Relaxed structures from a DFT study of interstitial C at the coincidence interface of NiAl(110) with O-terminated α-quartz SiO2(0001)

They can include metastable forms and reference structures, such as a clean host or a free molecule. Learned potentials proposed many of the starting structures, and made any amorphous part.

A periodic cell (Al92CNi92O96Si40), relaxed in r2SCAN with the first 54 atoms held:
321
Lattice="8.5906 0 0 0 20.2483 0 -0.2055 -1.1179 22.9978" pbc="T T T"
Al 0.323 1.729 0.011
Al 5.979 9.548 0.025
Al 0.394 13.598 -0.001
Ni 4.376 11.595 0.145
Ni 4.623 15.631 0.084
Ni 7.573 15.771 0.084
Al 6.074 5.73 0.183
Ni 1.766 19.882 0.2
Ni 4.412 19.917 0.238
Ni 7.407 20.069 0.189
Ni 7.306 3.6 0.286
Ni 2.131 4.267 0.263
Ni 1.568 7.398 0.301
Ni 7.726 11.599 0.334
Ni 4.506 3.777 0.377
Ni 7.671 7.635 0.387
Ni 3.167 9.546 0.438
Ni 1.755 11.624 0.533
O 2.204 10.683 20.132
Si 1.721 12.199 20.113
Si 6.151 -0.818 20.418
Si 1.805 7.101 20.401
Si 5.924 9.851 20.381
Si 6.051 14.707 20.443
Si 1.688 17.089 20.406
Si 5.831 4.633 20.533
Si 1.35 2.234 20.606
O 5.475 0.411 21.19
O 1.165 8.38 21.202
O 6.087 8.532 21.294
O 2.344 15.921 21.348
O 1.01 3.581 21.419
O 5.422 11.062 21.354
O 6.557 13.489 21.383
O 5.229 15.69 21.448
O 6.41 18.176 21.432
O 2.326 6.003 21.451
Al 2.36 9.73 21.535
O 0.728 17.831 21.503
O 6.87 3.853 21.569
O 1.46 12.817 21.64
O 1.416 0.973 21.668
O 4.889 5.296 21.715
Al -0.101 4.444 22.546
Al 3.287 5 22.596
Al 5.874 12.322 22.563
Al 5.809 16.915 22.613
Al 5.644 0.659 22.918
Al 0.334 8.46 22.94
Al 3.006 16.685 22.894
Al 0.069 16.781 22.876
Al 2.833 0.674 22.972
Al 2.891 12.56 22.989
Ni 1.487 14.754 22.977
Ni 4.7 13.736 1.826
Ni 4.662 17.791 1.837
Ni 7.373 17.815 1.768
Ni 7.426 13.739 1.923
Al 3.178 15.749 1.947
Ni 1.738 17.772 1.91
Ni 7.421 1.654 2.001
Al 0.366 3.658 2.026
Al 0.324 15.74 1.974
Al 6.06 15.764 1.983
Al 0.264 19.823 2.045
Ni 1.722 1.555 2.057
Ni 4.571 1.612 2.069
Ni 4.496 5.675 2.067
Ni 7.56 5.655 2.064
Al 3.2 7.739 2.055
Al 6.009 7.654 2.084
Ni 7.482 9.669 2.059
Al 6.046 11.714 2.065
Ni 1.757 13.715 2.097
Al 3.131 19.815 2.123
Al 6.004 19.863 2.06
Al 3.116 3.595 2.244
Al 6.003 3.669 2.196
Ni 1.767 5.705 2.18
Ni 4.72 9.716 2.192
Al 3.268 11.696 2.249
Al 0.373 7.706 2.266
Ni 1.693 9.728 2.312
Al 0.286 11.725 2.317
Al 0.252 17.775 3.92
Al 3.204 17.778 3.944
Ni 1.751 15.761 3.958
Ni 4.632 15.773 3.997
Ni 7.448 15.756 4.025
Al 6.041 17.794 3.971
Al 0.28 1.6 4.071
Al 3.145 1.589 4.118
Al 6.038 1.606 4.098
Ni 7.498 3.632 4.097
Al 6.037 5.648 4.103
Al 0.32 5.655 4.142
Ni 4.609 7.662 4.081
Ni 7.444 7.657 4.107
Al 0.296 13.759 4.113
Al 3.22 13.754 4.08
Al 6.034 13.752 4.053
Ni 1.685 19.812 4.059
Ni 4.617 19.815 4.073
Ni 7.449 19.821 4.073
Ni 1.683 3.621 4.166
Ni 4.594 3.628 4.151
Al 3.164 5.654 4.163
Ni 1.801 7.689 4.168
Al 0.291 9.707 4.217
Al 3.213 9.704 4.2
Al 6.068 9.693 4.159
Ni 1.775 11.728 4.24
Ni 4.666 11.715 4.208
Ni 7.423 11.744 4.21
Ni 1.717 17.809 5.847
Al 3.142 15.767 6.028
Ni 4.602 17.817 6.026
Ni 7.472 17.782 6.015
Ni 1.681 1.607 6.135
Ni 4.615 1.634 6.106
Ni 7.482 1.608 6.146
Al 3.128 3.632 6.148
Ni 7.49 5.661 6.139
Al 6.034 7.662 6.129
Ni 1.764 13.722 6.149
Ni 4.627 13.754 6.146
Al 0.352 15.759 6.051
Al 6.041 15.777 6.093
Al 0.295 19.826 6.095
Al 3.141 19.839 6.059
Al 6.038 19.825 6.116
Al 0.304 3.647 6.194
Al 6.07 3.623 6.159
Ni 4.614 5.622 6.15
Ni 1.716 5.678 6.184
Al 0.314 7.693 6.157
Al 3.201 7.678 6.155
Ni 1.75 9.728 6.222
Ni 4.639 9.695 6.217
Ni 7.463 9.705 6.177
Al 0.295 11.731 6.24
Al 3.213 11.727 6.214
Al 6.054 11.751 6.24
Ni 7.458 13.755 6.172
Al 0.383 17.786 7.925
Al 3.062 17.806 7.901
Ni 4.465 15.813 8.029
Al 6.04 1.532 8.119
Al 3.145 1.611 8.056
Ni 4.549 3.616 8.123
Al 6.086 5.642 8.107
Al 3.166 5.658 8.139
Ni 1.79 7.701 8.133
Ni 7.444 7.692 8.122
Ni 7.63 15.777 8.074
Al 6.046 17.805 8.052
Ni 4.493 19.814 8.07
Ni 1.727 -0.381 8.174
Al 0.302 1.624 8.192
Ni 7.539 3.629 8.24
Al 0.283 5.704 8.227
Ni 4.612 7.667 8.155
Al 0.288 9.71 8.2
Al 3.198 9.692 8.192
Al 6.074 9.71 8.169
Al 0.352 13.726 8.163
Al 3.22 13.725 8.182
Ni 7.548 19.826 8.152
Ni 1.731 3.658 8.274
Ni 1.801 11.728 8.256
Ni 4.642 11.717 8.265
Ni 7.389 11.791 8.35
Al 5.958 13.868 8.262
Ni 1.777 15.694 8.269
Ni 6.053 15.97 9.845
Ni 1.725 17.813 9.939
Ni 4.263 17.8 9.87
Ni 7.827 17.894 9.946
Ni 4.547 1.621 9.953
Ni 1.848 1.659 10.021
Ni 1.779 5.672 10.023
Ni 4.668 5.713 9.962
Ni 4.684 9.652 10.022
Ni 7.482 13.841 9.969
Ni 7.382 1.667 10.08
Al 5.971 3.621 10.059
Ni 7.4 5.607 10.142
Ni 0.321 7.645 10.057
Ni 7.45 9.618 10.094
Ni 1.721 9.717 10.051
Ni 1.793 13.633 10.09
Ni 5.924 19.74 10.121
Al 6.093 7.673 10.224
C 6.044 17.886 10.184
Al 0.272 -0.237 10.347
Al 3.265 11.615 10.347
Al 0.296 11.755 10.324
Al 3.28 15.708 10.322
Al 3.144 7.688 10.416
Al 0.336 15.799 10.351
Al 3.202 -0.392 10.473
Al 3.254 3.704 10.503
Al 0.397 3.61 10.607
Al 6.051 11.752 10.567
O 4.587 12.325 11.64
O 7.634 11.306 11.708
O 3.172 14.505 11.683
Al 5.8 16.872 11.917
Al 5.567 1.101 11.981
O 0.282 15.3 12.069
Al 0.938 8.031 12.207
Al 1.318 18.351 12.156
O 0.28 -0.432 12.318
O 3.635 4.148 12.283
O 0.645 4.184 12.316
Al 5.261 5.388 12.289
O 7.069 5.584 12.303
O 2.767 7.966 12.291
O 2.858 19.221 12.553
O 7.126 1.489 12.653
Si 3.985 13.492 12.668
O 4.363 17.067 12.819
O 7.093 17.108 13.014
O 0.459 9.42 13.102
O 4.478 1.729 13.174
Si 8.349 5.184 13.184
O 4.983 6.844 13.158
Si 8.161 10.735 13.186
Si 8.255 16.066 13.309
Si 8.261 0.656 13.392
Si 4.01 3.183 13.54
Si 3.83 7.838 13.538
O 5.2 14.283 13.453
Si 3.942 18.448 13.482
O 0.631 6.606 13.691
O 3.019 12.708 13.743
O 0.926 17.248 13.705
O 5.218 19.43 13.737
O 0.446 11.961 13.803
O 0.79 1.673 13.951
O 5.292 4.191 13.965
O 4.443 9.274 13.975
O 6.83 10.428 14.033
O 7.665 15.02 14.414
O 7.62 -0.179 14.641
O 7.799 4.595 14.608
O 2.923 3.075 14.721
Si 1.789 12.176 14.691
O 2.987 7.207 14.767
Si 6.134 14.54 14.787
Si 5.726 9.644 14.892
O 3.205 18.032 14.871
Si 6.127 -0.606 15.085
Si 1.726 2.083 15.194
Si 6.325 4.395 15.238
Si 1.458 6.943 15.158
Si 1.751 17.417 15.169
O 2.043 10.768 15.47
O 6.308 8.287 15.57
O 6.188 13.134 15.556
O 1.699 15.928 15.705
O 2.215 0.682 15.83
O 0.938 8.309 15.847
O 1.524 13.305 15.817
O 5.501 15.682 15.753
O 6.137 18.262 15.889
O 5.441 0.556 15.964
O 6.234 3.072 16.124
O 1.413 5.65 16.106
O 5.849 5.692 16.055
O 5.281 10.664 16.053
O 1.06 18.489 16.139
O 0.976 2.971 16.323
Si 1.543 9.664 16.561
Si 6.065 7.163 16.704
Si 5.703 12.083 16.684
Si 1.582 14.649 16.688
Si 5.777 16.943 16.742
Si 1.702 -0.443 16.872
Si 5.671 1.803 16.952
Si 1.242 4.368 17.092
O 2.824 9.258 17.449
O 4.376 12.602 17.427
O 0.358 10.259 17.488
O 4.256 2.199 17.63
O 7.394 7.075 17.63
O 4.767 7.507 17.59
O 2.907 14.729 17.604
O 0.224 14.753 17.559
O 4.432 17.175 17.62
O 2.992 -0.857 17.729
O 0.5 0.153 17.739
O 6.92 11.929 17.712
O 7.082 16.703 17.666
O -0.112 4.644 17.943
O 2.583 4.224 18.021
O 6.754 1.408 18.06
Si 3.866 8.545 18.446
Si 3.844 13.725 18.448
Si 8.053 11.13 18.522
Si 8.159 15.876 18.53
Si 3.885 18.363 18.592
Si 3.603 3.17 18.742
Si 7.954 5.989 18.685
Si 8.039 0.769 18.778
O 0.814 16.742 19.087
O 4.818 9.605 19.2
O 0.37 12.277 19.236
O 5.115 14.407 19.155
O 5.212 19.059 19.154
O 0.651 6.565 19.433
O 4.846 3.879 19.511
O 0.155 1.977 19.568
O 3.054 7.685 19.558
O 7.337 10.202 19.635
O 2.913 13.121 19.592
O 6.74 5.648 19.692
O 7.593 -0.398 19.791
O 2.76 2.316 19.821
O 7.421 15.312 19.838
O 2.968 17.898 19.833

A periodic cell (Al92CNi92O96Si40), relaxed in r2SCAN with the first 54 atoms held:
321
Lattice="8.5906 0 0 0 20.2483 0 -0.2055 -1.1179 22.9978" pbc="T T T"
Al 0.323 1.729 0.011
Al 5.979 9.548 0.025
Al 0.394 13.598 -0.001
Ni 4.376 11.595 0.145
Ni 4.623 15.631 0.084
Ni 7.573 15.771 0.084
Al 6.074 5.73 0.183
Ni 1.766 19.882 0.2
Ni 4.412 19.917 0.238
Ni 7.407 20.069 0.189
Ni 7.306 3.6 0.286
Ni 2.131 4.267 0.263
Ni 1.568 7.398 0.301
Ni 7.726 11.599 0.334
Ni 4.506 3.777 0.377
Ni 7.671 7.635 0.387
Ni 3.167 9.546 0.438
Ni 1.755 11.624 0.533
O 2.204 10.683 20.132
Si 1.721 12.199 20.113
Si 6.151 -0.818 20.418
Si 1.805 7.101 20.401
Si 5.924 9.851 20.381
Si 6.051 14.707 20.443
Si 1.688 17.089 20.406
Si 5.831 4.633 20.533
Si 1.35 2.234 20.606
O 5.475 0.411 21.19
O 1.165 8.38 21.202
O 6.087 8.532 21.294
O 2.344 15.921 21.348
O 1.01 3.581 21.419
O 5.422 11.062 21.354
O 6.557 13.489 21.383
O 5.229 15.69 21.448
O 6.41 18.176 21.432
O 2.326 6.003 21.451
Al 2.36 9.73 21.535
O 0.728 17.831 21.503
O 6.87 3.853 21.569
O 1.46 12.817 21.64
O 1.416 0.973 21.668
O 4.889 5.296 21.715
Al -0.101 4.444 22.546
Al 3.287 5 22.596
Al 5.874 12.322 22.563
Al 5.809 16.915 22.613
Al 5.644 0.659 22.918
Al 0.334 8.46 22.94
Al 3.006 16.685 22.894
Al 0.069 16.781 22.876
Al 2.833 0.674 22.972
Al 2.891 12.56 22.989
Ni 1.487 14.754 22.977
Ni 4.699 13.735 1.829
Ni 4.662 17.794 1.837
Ni 7.378 17.818 1.779
Ni 7.427 13.744 1.915
Al 3.176 15.75 1.941
Ni 1.74 17.774 1.903
Ni 7.427 1.649 2.005
Al 0.365 3.655 2.037
Al 0.33 15.741 1.968
Al 6.059 15.765 1.977
Al 0.273 19.827 2.046
Ni 1.724 1.564 2.066
Ni 4.57 1.614 2.078
Ni 4.504 5.675 2.06
Ni 7.566 5.653 2.059
Al 3.204 7.738 2.05
Al 6.017 7.653 2.077
Ni 7.487 9.669 2.053
Al 6.052 11.716 2.067
Ni 1.76 13.712 2.096
Al 3.127 19.821 2.124
Al 6.003 19.868 2.062
Al 6.01 3.663 2.203
Ni 1.77 5.706 2.18
Ni 4.73 9.714 2.186
Al 3.27 11.694 2.249
Al 3.12 3.599 2.254
Al 0.374 7.705 2.262
Ni 1.693 9.727 2.312
Al 0.285 11.727 2.319
Al 0.277 17.777 3.92
Al 3.191 17.782 3.943
Al 6.038 13.76 4.046
Ni 1.757 15.759 3.953
Ni 4.622 15.778 3.982
Ni 7.459 15.766 3.998
Al 6.038 17.798 3.965
Al 0.288 1.601 4.095
Al 3.147 1.594 4.143
Al 6.045 1.601 4.111
Ni 7.501 3.622 4.127
Al 6.058 5.644 4.1
Al 0.314 5.654 4.142
Ni 4.632 7.661 4.059
Ni 7.451 7.66 4.104
Al 0.302 13.763 4.109
Al 3.22 13.752 4.082
Ni 1.694 19.82 4.079
Ni 4.603 19.817 4.068
Ni 7.464 19.813 4.062
Ni 1.683 3.63 4.185
Ni 4.611 3.62 4.169
Al 3.179 5.651 4.151
Ni 1.797 7.691 4.159
Al 0.285 9.709 4.215
Al 3.226 9.706 4.187
Al 6.084 9.7 4.159
Ni 1.773 11.717 4.241
Ni 4.677 11.724 4.208
Ni 7.431 11.757 4.225
Ni 1.728 17.808 5.889
Al 0.361 15.762 6.041
Al 3.142 15.77 6.036
Al 6.037 15.777 6.046
Ni 4.574 17.813 6.003
Ni 7.496 17.775 5.981
Ni 4.627 1.624 6.146
Ni 4.658 5.615 6.119
Ni 1.723 5.686 6.145
Al 3.253 7.677 6.094
Al 6.058 7.668 6.133
Al 0.301 19.825 6.114
Al 3.142 19.843 6.086
Al 6.041 19.824 6.081
Ni 1.683 1.607 6.194
Ni 7.489 1.589 6.176
Al 0.308 3.643 6.229
Al 3.14 3.625 6.156
Al 6.09 3.616 6.193
Ni 7.5 5.662 6.173
Al 0.309 7.696 6.162
Ni 1.754 9.725 6.195
Ni 4.664 9.707 6.199
Ni 7.476 9.715 6.208
Al 0.302 11.736 6.246
Al 3.217 11.736 6.209
Al 6.061 11.758 6.246
Ni 1.769 13.724 6.158
Ni 4.621 13.764 6.156
Ni 7.47 13.767 6.166
Ni 1.895 7.706 8.016
Ni 4.493 15.817 8.032
Ni 7.591 15.785 8.022
Al 0.359 17.796 7.957
Al 3.086 17.821 7.961
Al 6.039 17.784 7.963
Al 3.164 1.596 8.108
Ni 4.552 3.611 8.138
Al 6.077 5.649 8.133
Al 3.198 5.651 8.063
Ni 4.624 7.674 8.126
Al 3.209 9.72 8.141
Ni 4.564 19.812 8.058
Ni 7.474 19.819 8.133
Ni 1.722 -0.387 8.23
Al 6.063 1.564 8.168
Al 0.335 5.73 8.229
Ni 7.419 7.684 8.155
Al 0.32 9.696 8.224
Al 6.061 9.71 8.192
Al 0.359 13.75 8.154
Al 3.223 13.752 8.2
Al 5.974 13.847 8.235
Al 0.284 1.612 8.252
Ni 1.75 3.639 8.289
Ni 7.594 3.688 8.346
Ni 4.644 11.732 8.26
Ni 1.796 11.76 8.254
Ni 1.783 15.73 8.284
Ni 7.404 11.761 8.369
Ni 6.08 15.861 9.846
Ni 4.557 17.778 9.763
Ni 7.473 17.856 9.795
Ni 7.501 13.835 9.942
Ni 4.575 1.609 10.003
Ni 1.901 5.628 9.97
Ni 4.596 5.69 9.957
Ni 0.613 7.668 9.964
Ni 4.598 9.71 10.018
Ni 1.816 9.811 10.037
Ni 1.683 17.832 9.957
Ni 1.85 1.6 10.06
Al 5.984 3.674 10.082
Ni 7.445 9.46 10.107
Ni 1.783 13.686 10.105
Ni 5.928 -0.495 10.174
Ni 7.378 1.696 10.17
Ni 7.422 5.891 10.165
Al 0.128 -0.36 10.341
Al 3.277 11.711 10.338
Al 0.292 11.765 10.326
Al 0.241 15.892 10.312
Al 3.303 -0.478 10.419
Al 5.788 7.702 10.352
Al 3.289 15.839 10.36
Al 3.274 3.65 10.527
Al 3.09 7.729 10.462
Al 0.417 3.634 10.565
Al 6.056 11.726 10.577
C 7.712 7.729 10.915
O 4.575 12.389 11.625
O 7.616 11.404 11.722
O 3.142 14.567 11.663
Al 6.001 17.538 11.662
O 0.172 15.351 12.012
Al 5.511 0.92 12.09
Al 1.355 18.378 12.181
O 0.308 -0.411 12.311
O 3.613 4.118 12.322
O 0.629 4.233 12.27
Al 5.142 5.354 12.305
O 6.935 5.386 12.343
O 2.607 7.938 12.333
Al 0.748 8.006 12.288
O 7.101 1.458 12.618
O 2.896 19.212 12.566
Si 3.925 13.531 12.659
O 4.601 17.179 12.676
O 7.221 17.391 12.899
O 4.908 6.876 13.083
O 0.439 9.499 13.078
O 4.455 1.716 13.217
Si 8.265 5.119 13.188
Si 8.096 10.78 13.188
Si 8.194 16.189 13.234
Si 8.258 0.665 13.376
Si 4.011 18.427 13.445
Si 3.725 7.814 13.536
O 5.101 14.29 13.498
Si 3.983 3.161 13.591
O 0.504 6.594 13.705
O 2.92 12.72 13.686
O 0.981 17.235 13.678
O 5.224 19.506 13.746
O 0.759 1.709 13.942
O 6.729 10.39 13.939
O 0.344 11.986 13.889
O 4.334 9.234 14.033
O 5.218 4.19 14.051
O 7.549 15.187 14.341
O 7.633 -0.156 14.645
O 7.781 4.506 14.621
O 2.932 7.088 14.749
Si 1.742 12.179 14.696
O 2.877 3.075 14.754
Si 6.077 14.597 14.77
O 3.292 17.911 14.809
Si 5.658 9.646 14.876
Si 6.146 -0.588 15.103
Si 1.812 17.366 15.132
Si 1.682 2.078 15.209
Si 1.396 6.903 15.159
Si 6.303 4.382 15.272
O 2.027 10.759 15.448
O 6.242 13.191 15.542
O 6.284 8.321 15.581
O 1.721 15.884 15.675
O 2.181 0.667 15.812
O 0.934 8.302 15.825
O 5.443 15.691 15.787
O 1.533 13.281 15.859
O 6.138 18.259 15.865
O 5.459 0.557 15.998
O 5.88 5.718 16.049
O 5.267 10.723 16.004
O 1.332 5.622 16.117
O 1.139 18.45 16.103
O 6.219 3.084 16.193
O 0.934 2.939 16.36
Si 1.539 9.658 16.545
Si 5.722 12.128 16.648
Si 6.068 7.185 16.71
Si 1.577 14.645 16.698
Si 5.755 16.96 16.748
Si 1.69 -0.46 16.859
Si 5.661 1.801 16.996
Si 1.201 4.344 17.116
O 2.824 9.25 17.431
O 4.395 12.657 17.389
O 0.358 10.249 17.481
O 0.202 14.78 17.539
O 4.232 2.184 17.649
O 7.397 7.091 17.639
O 4.765 7.506 17.595
O 2.88 14.746 17.641
O 4.405 17.216 17.611
O 0.441 0.098 17.692
O 6.925 11.925 17.686
O 7.055 16.726 17.682
O 2.972 -0.816 17.756
O 2.558 4.215 18.025
O -0.143 4.632 17.978
O 6.736 1.407 18.109
Si 3.861 8.548 18.444
Si 3.844 13.736 18.446
Si 8.053 11.131 18.509
Si 8.146 15.892 18.527
Si 3.871 18.392 18.6
Si 7.943 5.998 18.698
Si 8.039 0.747 18.773
Si 3.594 3.176 18.751
O 0.808 16.75 19.087
O 4.814 9.606 19.2
O 0.374 12.275 19.227
O 5.112 14.418 19.158
O 5.21 19.073 19.153
O 0.652 6.565 19.432
O 0.194 1.952 19.533
O 4.848 3.894 19.496
O 3.048 7.688 19.554
O 7.331 10.209 19.626
O 2.929 13.098 19.586
O 6.732 5.67 19.709
O 7.601 -0.407 19.803
O 7.421 15.313 19.836
O 2.964 17.909 19.839
O 2.774 2.33 19.851

A periodic cell (Al92CNi92O96Si40), relaxed in r2SCAN with the first 54 atoms held:
321
Lattice="8.5906 0 0 0 20.2483 0 -0.2055 -1.1179 22.9978" pbc="T T T"
Al 0.323 1.729 0.011
Al 5.979 9.548 0.025
Al 0.394 13.598 -0.001
Ni 4.376 11.595 0.145
Ni 4.623 15.631 0.084
Ni 7.573 15.771 0.084
Al 6.074 5.73 0.183
Ni 1.766 19.882 0.2
Ni 4.412 19.917 0.238
Ni 7.407 20.069 0.189
Ni 7.306 3.6 0.286
Ni 2.131 4.267 0.263
Ni 1.568 7.398 0.301
Ni 7.726 11.599 0.334
Ni 4.506 3.777 0.377
Ni 7.671 7.635 0.387
Ni 3.167 9.546 0.438
Ni 1.755 11.624 0.533
O 2.204 10.683 20.132
Si 1.721 12.199 20.113
Si 6.151 -0.818 20.418
Si 1.805 7.101 20.401
Si 5.924 9.851 20.381
Si 6.051 14.707 20.443
Si 1.688 17.089 20.406
Si 5.831 4.633 20.533
Si 1.35 2.234 20.606
O 5.475 0.411 21.19
O 1.165 8.38 21.202
O 6.087 8.532 21.294
O 2.344 15.921 21.348
O 1.01 3.581 21.419
O 5.422 11.062 21.354
O 6.557 13.489 21.383
O 5.229 15.69 21.448
O 6.41 18.176 21.432
O 2.326 6.003 21.451
Al 2.36 9.73 21.535
O 0.728 17.831 21.503
O 6.87 3.853 21.569
O 1.46 12.817 21.64
O 1.416 0.973 21.668
O 4.889 5.296 21.715
Al -0.101 4.444 22.546
Al 3.287 5 22.596
Al 5.874 12.322 22.563
Al 5.809 16.915 22.613
Al 5.644 0.659 22.918
Al 0.334 8.46 22.94
Al 3.006 16.685 22.894
Al 0.069 16.781 22.876
Al 2.833 0.674 22.972
Al 2.891 12.56 22.989
Ni 1.487 14.754 22.977
Ni 4.7 13.728 1.816
Ni 4.662 17.786 1.834
Ni 7.373 17.811 1.762
Ni 7.426 13.73 1.91
Al 3.173 15.742 1.934
Ni 1.735 17.766 1.902
Ni 7.425 1.644 2.014
Al 0.365 3.648 2.034
Al 0.325 15.731 1.96
Al 6.061 15.756 1.968
Ni 1.72 1.55 2.069
Ni 4.57 1.601 2.082
Ni 7.558 5.645 2.065
Ni 4.498 5.667 2.066
Al 6.011 7.642 2.084
Al 3.202 7.729 2.052
Ni 7.482 9.657 2.06
Al 6.046 11.702 2.062
Ni 1.753 13.702 2.09
Al 0.266 19.818 2.051
Al 3.127 19.81 2.128
Al 6.004 19.857 2.067
Al 6.002 3.652 2.203
Ni 1.772 5.695 2.183
Ni 4.725 9.7 2.191
Al 3.272 11.676 2.244
Al 3.118 3.583 2.251
Al 0.374 7.69 2.266
Ni 1.692 9.712 2.309
Al 0.284 11.707 2.315
Ni 1.739 15.739 3.935
Al 0.255 17.762 3.91
Al 3.193 17.762 3.931
Al 3.225 13.734 4.049
Al 6.036 13.733 4.03
Ni 7.457 15.739 3.989
Ni 4.633 15.758 3.955
Al 6.04 17.78 3.959
Al 0.285 1.581 4.101
Al 3.141 1.567 4.144
Al 6.038 1.583 4.12
Ni 7.499 3.61 4.109
Al 0.323 5.631 4.141
Al 6.035 5.621 4.106
Ni 4.612 7.639 4.079
Ni 7.446 7.63 4.104
Al 0.292 13.735 4.098
Ni 1.685 19.797 4.082
Ni 4.607 19.79 4.083
Ni 7.456 19.802 4.087
Ni 1.687 3.602 4.178
Ni 4.594 3.595 4.171
Al 3.169 5.628 4.168
Ni 1.806 7.668 4.167
Al 0.293 9.683 4.215
Al 3.218 9.68 4.197
Al 6.071 9.67 4.16
Ni 1.78 11.704 4.228
Ni 4.67 11.699 4.21
Ni 7.422 11.723 4.211
Ni 1.709 17.776 5.846
Al 0.349 15.729 6.03
Al 3.115 15.745 5.968
Al 6.037 15.752 6.028
Ni 4.581 17.785 6.003
Ni 7.48 17.753 5.99
Ni 7.493 5.625 6.133
Al 6.038 7.626 6.128
Ni 1.781 13.688 6.106
Ni 4.616 13.732 6.114
Al 0.3 19.794 6.133
Al 3.13 19.808 6.089
Al 6.038 19.788 6.109
Ni 1.683 1.571 6.196
Ni 4.609 1.585 6.153
Ni 7.489 1.564 6.189
Al 0.305 3.605 6.215
Al 3.13 3.59 6.174
Al 6.073 3.579 6.18
Ni 1.72 5.642 6.181
Ni 4.618 5.584 6.154
Al 3.205 7.641 6.156
Al 0.318 7.657 6.155
Ni 1.754 9.692 6.219
Ni 4.647 9.658 6.215
Ni 7.468 9.668 6.174
Al 0.299 11.695 6.228
Al 3.219 11.688 6.203
Al 6.059 11.716 6.24
Ni 7.45 13.726 6.155
Ni 4.437 15.784 7.895
Al 0.386 17.751 7.932
Al 3.054 17.771 7.917
Ni 7.586 15.74 8.024
Al 6.037 17.746 8.033
Al 3.158 1.557 8.125
Al 3.167 5.61 8.144
Al 6.094 5.596 8.107
Ni 7.45 7.65 8.117
Ni 1.793 7.658 8.133
Al 0.394 13.686 8.096
Al 3.232 13.694 8.149
Ni 4.534 19.758 8.072
Al 6.051 1.489 8.162
Ni 4.555 3.567 8.15
Al 0.289 5.659 8.226
Ni 4.62 7.628 8.153
Al 3.205 9.646 8.191
Al 0.294 9.677 8.194
Al 6.087 9.679 8.168
Ni 1.819 11.684 8.239
Al 5.949 13.797 8.232
Ni 1.777 15.672 8.237
Ni 7.483 19.733 8.182
Al 0.289 1.545 8.257
Ni 1.727 3.597 8.305
Ni 7.55 3.573 8.271
Ni 4.641 11.671 8.256
Ni 1.733 19.808 8.287
Ni 7.397 11.786 8.376
Ni 5.804 15.809 9.776
Ni 7.655 17.589 9.846
Ni 4.443 17.757 9.75
Ni 7.606 13.895 9.934
Ni 4.588 1.528 10.018
Ni 1.782 5.627 10.026
Ni 4.677 5.671 9.96
Ni 4.698 9.621 10.019
Ni 1.724 9.69 10.048
Ni 1.824 13.602 10.046
C 7.528 15.724 10.039
Ni 1.713 17.746 9.993
Ni 1.846 1.564 10.075
Al 5.98 3.571 10.082
Ni 7.403 5.567 10.139
Ni 0.327 7.612 10.055
Ni 7.466 9.585 10.088
Ni 7.372 1.601 10.158
Al 6.101 7.639 10.217
Ni 5.952 19.629 10.168
Al 0.131 -0.434 10.343
Al 3.287 11.587 10.34
Al 0.322 11.742 10.322
Al 3.398 15.681 10.281
Al 3.15 7.652 10.41
Al 3.257 3.633 10.489
Al 3.293 19.733 10.485
Al 0.397 3.561 10.611
Al 6.071 11.729 10.565
Al 0.752 15.685 10.771
O 4.611 12.308 11.636
O 3.201 14.474 11.637
Al 5.943 17.421 11.621
O 7.641 11.326 11.698
Al 5.54 0.842 12.117
Al 0.944 8.05 12.196
Al 1.355 18.359 12.224
O 0.326 -0.423 12.303
O 3.642 4.128 12.255
O 0.652 4.185 12.306
Al 5.274 5.388 12.28
O 7.081 5.594 12.293
O 2.772 7.955 12.282
O 0.556 15.291 12.47
O 2.933 19.194 12.524
O 7.113 1.428 12.645
Si 3.979 13.472 12.661
O 7.295 17.279 12.718
O 4.648 17.159 12.78
O 0.474 9.445 13.088
O 4.467 1.717 13.171
Si 8.36 5.192 13.174
O 4.988 6.842 13.155
Si 8.156 10.747 13.178
Si 8.29 0.651 13.382
Si 8.259 16.217 13.388
Si 4.02 3.176 13.518
Si 3.832 7.834 13.534
O 5.139 14.264 13.497
Si 4.041 18.446 13.457
O 0.634 6.614 13.686
O 2.986 12.681 13.705
O 5.258 19.543 13.723
O 0.41 11.975 13.828
O 0.908 17.428 13.828
O 0.803 1.688 13.933
O 5.301 4.189 13.943
O 4.428 9.274 13.978
O 6.815 10.412 13.993
O 7.488 15.307 14.485
O 7.805 4.596 14.594
O 7.675 -0.185 14.652
O 2.931 3.097 14.704
Si 1.77 12.192 14.687
O 2.99 7.199 14.763
Si 6.037 14.621 14.815
O 3.291 18.02 14.832
Si 5.712 9.666 14.884
Si 6.176 -0.588 15.099
Si 1.735 2.107 15.18
Si 6.329 4.406 15.221
Si 1.459 6.952 15.152
Si 1.834 17.455 15.216
O 2.032 10.788 15.476
O 6.292 8.323 15.591
O 6.239 13.219 15.583
O 1.753 15.943 15.683
O 2.224 0.708 15.826
O 0.942 8.323 15.836
O 1.529 13.332 15.809
O 5.332 15.686 15.822
O 6.134 18.232 15.815
O 5.494 0.549 16.006
O 5.855 5.71 16.029
O 5.282 10.733 16.007
O 6.235 3.084 16.112
O 1.406 5.667 16.109
O 0.98 2.991 16.308
O 1.202 18.487 16.26
Si 1.542 9.675 16.559
Si 6.059 7.175 16.701
Si 5.718 12.136 16.667
Si 1.58 14.679 16.679
Si 5.707 16.97 16.743
Si 1.723 -0.368 16.923
Si 5.672 1.832 16.965
Si 1.237 4.383 17.09
O 2.827 9.265 17.443
O 4.38 12.65 17.4
O 0.355 10.259 17.491
O 0.197 14.819 17.508
O 4.242 2.229 17.607
O 7.387 7.08 17.629
O 4.757 7.499 17.59
O 2.871 14.748 17.643
O 4.349 17.291 17.573
O 0.449 0.209 17.695
O 6.914 11.932 17.712
O 7.003 16.724 17.686
O 2.992 -0.679 17.854
O -0.121 4.649 17.938
O 2.571 4.24 18.027
O 6.724 1.466 18.11
Si 3.863 8.546 18.443
Si 3.836 13.74 18.449
Si 8.05 11.137 18.52
Si 8.128 15.908 18.516
Si 3.857 18.439 18.613
Si 3.595 3.183 18.739
Si 7.949 5.994 18.684
Si 8.017 0.795 18.783
O 0.791 16.761 19.092
O 4.821 9.602 19.197
O 0.373 12.283 19.23
O 5.104 14.424 19.159
O 5.225 19.058 19.156
O 0.649 6.566 19.433
O 4.842 3.882 19.511
O 0.153 1.987 19.574
O 3.05 7.688 19.555
O 7.336 10.211 19.638
O 2.927 13.104 19.594
O 6.738 5.65 19.692
O 7.591 -0.391 19.782
O 2.756 2.317 19.813
O 7.419 15.306 19.825
O 2.957 17.914 19.837
